Monoclinic Zn3BiClI2 from first principles

Zn3BiClI2 was modelled from Cd3SbClI2 (Pm; itself a constructed crystal) by replacing Sb by Bi, then replacing Cd by Zn.

Method
Our DFT code relaxed the cell in r2SCAN, with our DFT code's soft PAW datasets, plane waves to 500 eV, Gaussian smearing of 0.02 eV. A copy was also relaxed with the hybrid HSE06 (our DFT code) and PBEsol (VASP).

Computing times, on virtual CPUs of a shared AMD EPYC server
Method | k-points | One run
r2SCAN (our DFT code) | 3×5×3 | 49 s on 1 CPU
PBEsol (VASP) | 3×5×3 | not given
LMBJ (VASP) | 3×5×3 | not given
r2SCAN+D4+SOC (our DFT code) | 3×5×3 | 80 s on 1 CPU
B1WC (VASP) | 2×4×2 | not given
HSE06 (our DFT code) | 2×4×2 | 82 s on 1 CPU
One run is the wall time to compute the 7-atom cell from scratch, at fixed geometry with those k-points, plus any analysis of its bands, orbitals and charges, which differs between methods. Semilocal runs correct the energies, forces and stresses of B1WC (VASP) and HSE06 (our DFT code) for a coarse k-mesh, and a single run's time leaves them out.

A machine-learned potential finds that this structure, once disturbed, distorts and gains at least 8 meV per atom. Spin-orbit coupling is left out of the properties listed below, though the crystal holds Bi and I. The formation energy's elemental references include the I2 molecule. The HSE06 k-mesh is coarse, which can put its gap about 0.1 eV off.

Properties
Band gap (eV): r2SCAN gives 0.48, HSE06 gives 0.80, PBEsol gives 0.03
Formation energy (eV/atom): r2SCAN gives −0.568, HSE06 gives −0.569, PBEsol gives −0.446
Volume per atom (Å³): r2SCAN gives 32.97, HSE06 gives 33.91, PBEsol gives 32.08
Harmonic-mean electron mass (m_e): r2SCAN gives 0.118, HSE06 gives 0.137

In r2SCAN the gap is direct; the valence edge is mainly Bi p; the conduction edge is mainly Zn s. LMBJ in the program VASP disagrees on the band gap, giving 1.18 eV. The machine-learned potential MACE-MPA-0 has no result, as it relaxes the parent to another structure.

Stability
At 0 K, r2SCAN finds it unstable, with imaginary vibration at the zone centre (down to 49i cm⁻¹), though LDA+SOC in our DFT code finds no imaginary vibration at the zone centre.

Structure
The crystal is monoclinic, Pm (No. 6), with a = 7.082 Å, b = 4.447 Å, c = 7.332 Å, β = 91.9°. Its sites are Cl 1b (0.181, 1/2, 0.924); Zn 1a (0.005, 0, 0.009), 1a (0.743, 0, 0.485), 1b (0.519, 1/2, 0.944); Bi 1a (0.677, 0, 0.835); I 1a (0.086, 0, 0.361), 1b (0.568, 1/2, 0.328).